Relaxed structures: Pm-3n Mo3Ga(100) on P6/mmm ScB2(10-11)

3 cells of Mo3Ga(100) on 5 of ScB2(10-11), with [010] along [2-1-1-3]; the film is strained by +0.7% and −4.8% in the plane and +1.2% along its normal. The learned potential PET-MAD placed the film on the substrate, for up to three pairs of terminations. DFT then relaxed up to 6 Å on each side of the interface, with the rest of the substrate held and the rest of the film rigid, and the same atoms of each slab alone.

The interface (60 B, 15 Ga, 45 Mo and 30 Sc atoms), relaxed in r2SCAN+rVV10:
150
Lattice="1.5716 4.4573 0 -14.1448 4.4573 0 0 0 38.4" pbc="T T F"
B -6.283 2.534 7.147
B -3.14 2.534 7.147
B 0.003 2.534 7.147
B -10.998 6.991 7.147
B -7.855 6.991 7.147
Sc -1.571 0.629 7.24
Sc -12.573 5.086 7.24
Sc -9.43 5.087 7.24
Sc -6.286 5.087 7.24
Sc -3.143 5.087 7.24
B -7.855 3.102 7.605
B -4.712 3.102 7.605
B -1.568 3.102 7.605
B -12.57 7.56 7.605
B -9.426 7.56 7.605
B -11 4.272 9.075
B -7.857 4.272 9.075
B -4.714 4.272 9.075
B -1.57 4.272 9.075
B -12.572 8.729 9.075
Sc -6.287 2.298 9.497
Sc -3.143 2.298 9.497
Sc 0 2.298 9.497
Sc -11.001 6.755 9.497
Sc -7.858 6.755 9.497
B -12.573 4.798 9.783
B -9.43 4.798 9.783
B -6.287 4.798 9.783
B -3.144 4.798 9.783
B 0 4.798 9.783
B -1.57 1.428 11.242
B -12.572 5.885 11.242
B -9.429 5.885 11.242
B -6.285 5.885 11.242
B -3.142 5.885 11.242
Sc -11.002 3.941 11.593
Sc -7.859 3.941 11.593
Sc -4.716 3.941 11.593
Sc -1.572 3.941 11.593
Sc -12.574 8.399 11.593
B -3.143 1.976 11.95
B 0 1.976 11.95
B -11.002 6.433 11.95
B -7.858 6.433 11.95
B -4.715 6.433 11.95
B -9.43 3.084 13.387
B -6.287 3.084 13.387
B -3.143 3.084 13.387
B 0 3.084 13.387
B -11.001 7.541 13.387
Sc -6.287 5.597 13.748
Sc -1.568 1.132 13.753
Sc -12.577 5.584 13.761
Sc -9.44 5.592 13.767
Sc -3.14 5.602 13.752
B -11.008 3.629 14.108
B -7.861 3.642 14.096
B -4.707 3.647 14.095
B -1.57 3.632 14.098
B -12.572 8.081 14.105
B -0.006 0.26 15.539
B -1.569 4.749 15.518
B -7.856 4.75 15.516
B -4.703 4.771 15.52
B -11.018 4.715 15.558
Sc -6.266 2.81 15.889
Sc -3.134 2.811 15.877
Sc -0.005 2.786 15.892
Sc -11.023 7.212 15.949
Sc -7.87 7.241 15.922
B -1.57 0.808 16.235
B -6.267 5.313 16.227
B -3.133 5.309 16.242
B -12.603 5.251 16.261
B -9.443 5.283 16.27
B -1.572 1.951 17.643
B -6.255 6.45 17.621
B -4.681 2.045 17.654
B -12.628 6.34 17.698
B -9.448 6.345 17.776
Sc -11.032 4.368 18.038
Sc -7.815 4.485 17.952
Sc -1.564 4.508 17.995
Sc 1.484 4.395 18.097
Sc -4.681 4.577 18.087
B -3.089 2.543 18.248
B -0.038 2.411 18.281
B -6.229 2.606 18.298
B -11.081 6.794 18.424
B -7.819 6.974 18.367
Ga -6.49 6.154 20.031
Mo -1.404 2.064 20.059
Mo -13.013 6.159 20.145
Mo -3.853 2.797 20.293
Ga -11.047 8.039 20.264
Mo -6.154 3.589 20.436
Mo -8.546 4.291 20.515
Mo -10.617 5.457 20.463
Ga -1.87 4.673 20.557
Mo 0.65 4.149 21.301
Mo -4.248 5.452 21.431
Mo -8.782 7.088 21.456
Ga -0.182 1.888 22.669
Mo -2.955 1.437 22.827
Mo -7.662 2.912 22.8
Ga -4.936 3.253 22.822
Mo -2.196 3.64 22.844
Mo -12.352 4.518 22.755
Mo -6.885 5.171 22.784
Mo -11.576 6.749 22.765
Ga -9.619 4.841 22.875
Mo 0.591 4.096 23.949
Mo -4.14 5.508 24.001
Mo -8.843 7.058 24.016
Mo -1.378 2.197 25.278
Mo -3.741 2.963 25.279
Mo -6.093 3.683 25.278
Mo -8.456 4.449 25.279
Ga -1.773 4.808 25.278
Mo -10.808 5.169 25.278
Mo -13.171 5.934 25.279
Ga -6.488 6.294 25.278
Ga -11.203 7.78 25.278
Mo 0.585 4.065 26.493
Mo -4.13 5.551 26.493
Mo -8.845 7.037 26.493
Ga -0.201 1.837 27.736
Ga -4.916 3.323 27.736
Ga -9.631 4.808 27.736
Mo -2.951 1.461 27.766
Mo -7.666 2.947 27.766
Mo -2.168 3.698 27.769
Mo -12.381 4.433 27.766
Mo -6.882 5.183 27.769
Mo -11.597 6.669 27.769
Mo 0.586 4.065 29.032
Mo -4.129 5.551 29.032
Mo -8.844 7.036 29.032
Mo -1.358 2.187 30.186
Mo -3.758 2.976 30.186
Mo -6.073 3.672 30.186
Mo -8.473 4.461 30.186
Mo -10.788 5.158 30.186
Mo -13.187 5.947 30.186
Ga -1.772 4.809 30.401
Ga -6.487 6.295 30.401
Ga -11.202 7.78 30.401
Mo 0.58 4.044 31.349
Mo -4.135 5.53 31.349
Mo -8.85 7.016 31.349

The strained slab of Pm-3n Mo3Ga(100) alone (15 Ga and 45 Mo atoms), relaxed in r2SCAN+rVV10:
60
Lattice="1.5716 4.4573 0 -14.1448 4.4573 0 0 0 25.6" pbc="T T F"
Ga -1.892 4.778 7.172
Ga -6.607 6.263 7.172
Ga -11.322 7.749 7.173
Mo -1.513 2.158 7.496
Mo -3.845 2.941 7.487
Mo -6.228 3.643 7.494
Mo -8.559 4.426 7.489
Mo -10.944 5.13 7.496
Mo -13.274 5.912 7.487
Mo 0.467 4.032 8.417
Mo -4.249 5.518 8.417
Mo -8.963 7.004 8.416
Mo -3.071 1.42 9.808
Mo -7.786 2.906 9.808
Mo -2.282 3.675 9.809
Mo -12.501 4.392 9.808
Mo -6.997 5.16 9.809
Mo -11.712 6.646 9.809
Ga -0.318 1.804 9.857
Ga -5.033 3.29 9.856
Ga -9.748 4.776 9.857
Mo 0.466 4.034 11.044
Mo -4.249 5.519 11.044
Mo -8.964 7.005 11.043
Mo -1.496 2.165 12.309
Mo -3.859 2.931 12.31
Mo -6.211 3.651 12.309
Mo -8.574 4.417 12.31
Ga -1.891 4.776 12.309
Mo -10.926 5.137 12.309
Mo -13.289 5.902 12.31
Ga -6.606 6.262 12.309
Ga -11.321 7.748 12.309
Mo 0.467 4.033 13.524
Mo -4.248 5.519 13.524
Mo -8.963 7.005 13.524
Mo -3.069 1.429 14.797
Ga -0.319 1.805 14.767
Mo -7.784 2.915 14.797
Ga -5.034 3.291 14.767
Mo -2.285 3.666 14.8
Mo -12.499 4.401 14.797
Ga -9.749 4.776 14.767
Mo -7 5.151 14.8
Mo -11.715 6.637 14.8
Mo 0.468 4.033 16.063
Mo -4.247 5.519 16.063
Mo -8.962 7.004 16.063
Mo -1.476 2.155 17.217
Mo -3.875 2.944 17.218
Mo -6.191 3.64 17.217
Mo -8.59 4.429 17.218
Mo -10.905 5.126 17.217
Mo -13.305 5.915 17.218
Ga -1.89 4.777 17.432
Ga -6.605 6.263 17.432
Ga -11.32 7.748 17.432
Mo 0.462 4.012 18.381
Mo -4.252 5.498 18.381
Mo -8.967 6.984 18.381

The interface (60 B, 15 Ga, 45 Mo and 30 Sc atoms), relaxed in r2SCAN+rVV10:
150
Lattice="1.5716 4.4573 0 -14.1448 4.4573 0 0 0 38.4" pbc="T T F"
B -6.283 2.534 7.215
B -3.14 2.534 7.215
B 0.003 2.534 7.215
B -10.998 6.991 7.215
B -7.855 6.991 7.215
Sc -1.571 0.629 7.308
Sc -12.573 5.086 7.308
Sc -9.43 5.087 7.308
Sc -6.286 5.087 7.308
Sc -3.143 5.087 7.308
B -7.855 3.102 7.673
B -4.712 3.102 7.673
B -1.568 3.102 7.673
B -12.57 7.56 7.673
B -9.426 7.56 7.673
B -11 4.272 9.143
B -7.857 4.272 9.143
B -4.714 4.272 9.143
B -1.57 4.272 9.143
B -12.572 8.729 9.143
Sc -6.287 2.298 9.565
Sc -3.143 2.298 9.565
Sc 0 2.298 9.565
Sc -11.001 6.755 9.565
Sc -7.858 6.755 9.565
B -12.573 4.798 9.851
B -9.43 4.798 9.851
B -6.287 4.798 9.851
B -3.144 4.798 9.851
B 0 4.798 9.851
B -1.57 1.428 11.31
B -12.572 5.885 11.31
B -9.429 5.885 11.31
B -6.285 5.885 11.31
B -3.142 5.885 11.31
Sc -11.002 3.941 11.661
Sc -7.859 3.941 11.661
Sc -4.716 3.941 11.661
Sc -1.572 3.941 11.661
Sc -12.574 8.399 11.661
B -3.143 1.976 12.017
B 0 1.976 12.017
B -11.002 6.433 12.017
B -7.858 6.433 12.017
B -4.715 6.433 12.017
B -9.43 3.084 13.455
B -6.287 3.084 13.455
B -3.143 3.084 13.455
B 0 3.084 13.455
B -11.001 7.541 13.455
Sc -1.579 1.133 13.809
Sc -12.567 5.596 13.821
Sc -9.421 5.592 13.832
Sc -6.291 5.585 13.835
Sc -3.152 5.589 13.822
B -10.984 3.641 14.176
B -7.864 3.63 14.184
B -4.718 3.622 14.18
B -1.577 3.626 14.158
B -12.573 8.092 14.165
B -0.007 0.301 15.569
B -7.854 4.736 15.642
B -4.727 4.722 15.608
B -1.573 4.718 15.581
B -10.984 4.759 15.615
Sc -0.02 2.787 15.942
Sc -10.979 7.277 15.931
Sc -6.288 2.778 15.972
Sc -3.155 2.752 15.972
Sc -7.837 7.257 16.029
B -1.577 0.833 16.297
B -3.149 5.245 16.296
B -12.571 5.305 16.291
B -6.298 5.265 16.331
B -9.407 5.296 16.363
B -4.692 1.866 17.737
B -12.604 6.49 17.692
B -1.575 1.871 17.805
B -6.276 6.325 17.77
B -9.42 6.416 17.768
Sc -1.694 4.386 18.038
Sc -14.063 4.525 18.04
Sc -4.68 4.347 18.167
Sc -11.002 4.593 18.151
B -6.201 2.369 18.349
Sc -7.849 4.419 18.32
B -11.082 6.977 18.275
B -0.002 2.611 18.383
B -3.119 2.354 18.529
B -7.827 6.916 18.625
Mo -0.084 4.737 19.996
Mo -5.906 6.071 19.952
Mo -9.794 7.035 19.96
Mo -4.734 1.712 20.062
Mo -12.64 6.745 20.064
Ga -6.173 3.701 21.046
Mo -3.393 3.796 20.991
Ga -1.065 2.513 21.182
Mo -8.963 3.275 21.215
Ga -10.953 5.041 21.165
Mo -13.623 4.755 21.274
Mo -8.179 5.484 21.322
Mo -0.625 4.713 22.449
Mo -5.401 5.91 22.428
Mo -10.174 7.336 22.464
Ga -3.011 5.264 23.498
Mo -2.602 2.672 23.637
Mo -4.978 3.392 23.614
Mo -0.277 1.867 23.727
Mo -7.338 4.045 23.667
Mo -9.722 4.79 23.7
Mo -12.078 5.535 23.671
Ga -7.747 6.659 23.705
Ga -12.503 8.149 23.673
Mo -0.676 4.493 24.919
Mo -5.354 5.927 24.902
Mo -10.117 7.414 24.923
Mo -4.203 1.857 26.161
Ga -1.458 2.23 26.162
Mo -8.918 3.342 26.161
Ga -6.173 3.716 26.162
Mo -3.426 4.089 26.162
Mo -13.633 4.828 26.161
Ga -10.888 5.202 26.162
Mo -8.141 5.575 26.162
Mo -12.856 7.061 26.162
Mo -0.671 4.459 27.432
Mo -5.386 5.944 27.432
Mo -10.101 7.43 27.432
Mo -0.296 1.87 28.647
Mo -2.618 2.592 28.647
Mo -5.011 3.356 28.647
Mo -7.333 4.078 28.647
Mo -9.726 4.841 28.647
Ga -3.028 5.203 28.569
Mo -12.048 5.563 28.647
Ga -7.743 6.689 28.569
Ga -12.458 8.175 28.569
Mo -0.67 4.458 29.992
Mo -5.385 5.944 29.992
Mo -10.1 7.43 29.992
Mo -4.19 1.835 30.916
Mo -8.905 3.32 30.916
Mo -3.428 4.102 30.91
Mo -13.62 4.806 30.916
Mo -8.143 5.588 30.91
Mo -12.858 7.074 30.91
Ga -1.454 2.227 31.26
Ga -6.169 3.713 31.26
Ga -10.884 5.198 31.26

The strained slab of Pm-3n Mo3Ga(100) alone (15 Ga and 45 Mo atoms), relaxed in r2SCAN+rVV10:
60
Lattice="1.5716 4.4573 0 -14.1448 4.4573 0 0 0 25.6" pbc="T T F"
Mo -0.684 4.386 7.197
Mo -5.425 5.881 7.198
Mo -10.142 7.369 7.199
Ga -1.498 2.167 8.171
Ga -6.209 3.651 8.171
Ga -10.924 5.138 8.173
Mo -13.665 4.764 8.35
Mo -12.894 6.998 8.35
Mo -4.238 1.793 8.351
Mo -8.954 3.276 8.352
Mo -3.468 4.026 8.35
Mo -8.18 5.514 8.352
Mo -0.707 4.394 9.538
Mo -5.424 5.881 9.539
Mo -10.136 7.366 9.541
Mo -0.322 1.805 10.78
Mo -2.664 2.527 10.779
Mo -5.037 3.29 10.779
Mo -7.379 4.013 10.779
Mo -9.753 4.776 10.779
Ga -3.065 5.137 10.806
Mo -12.094 5.499 10.779
Ga -7.779 6.623 10.809
Ga -12.496 8.109 10.806
Mo -0.709 4.395 12.058
Mo -5.421 5.88 12.058
Mo -10.138 7.367 12.059
Mo -4.239 1.793 13.293
Ga -1.495 2.166 13.295
Mo -8.954 3.278 13.293
Ga -6.21 3.652 13.295
Mo -3.463 4.025 13.294
Mo -13.669 4.764 13.293
Ga -10.925 5.138 13.295
Mo -8.177 5.511 13.294
Mo -12.892 6.997 13.294
Mo -0.708 4.395 14.564
Mo -5.423 5.881 14.564
Mo -10.138 7.366 14.564
Ga -3.064 5.139 15.701
Ga -7.779 6.625 15.701
Ga -12.494 8.111 15.701
Mo -0.333 1.806 15.78
Mo -2.654 2.528 15.78
Mo -5.048 3.292 15.78
Mo -7.369 4.014 15.78
Mo -9.763 4.778 15.78
Mo -12.084 5.5 15.78
Mo -0.706 4.394 17.124
Mo -5.421 5.88 17.124
Mo -10.136 7.366 17.124
Mo -4.227 1.771 18.048
Mo -8.942 3.257 18.048
Mo -3.465 4.038 18.042
Mo -13.657 4.742 18.048
Mo -8.18 5.524 18.042
Mo -12.895 7.01 18.042
Ga -1.49 2.163 18.392
Ga -6.205 3.649 18.392
Ga -10.92 5.135 18.392
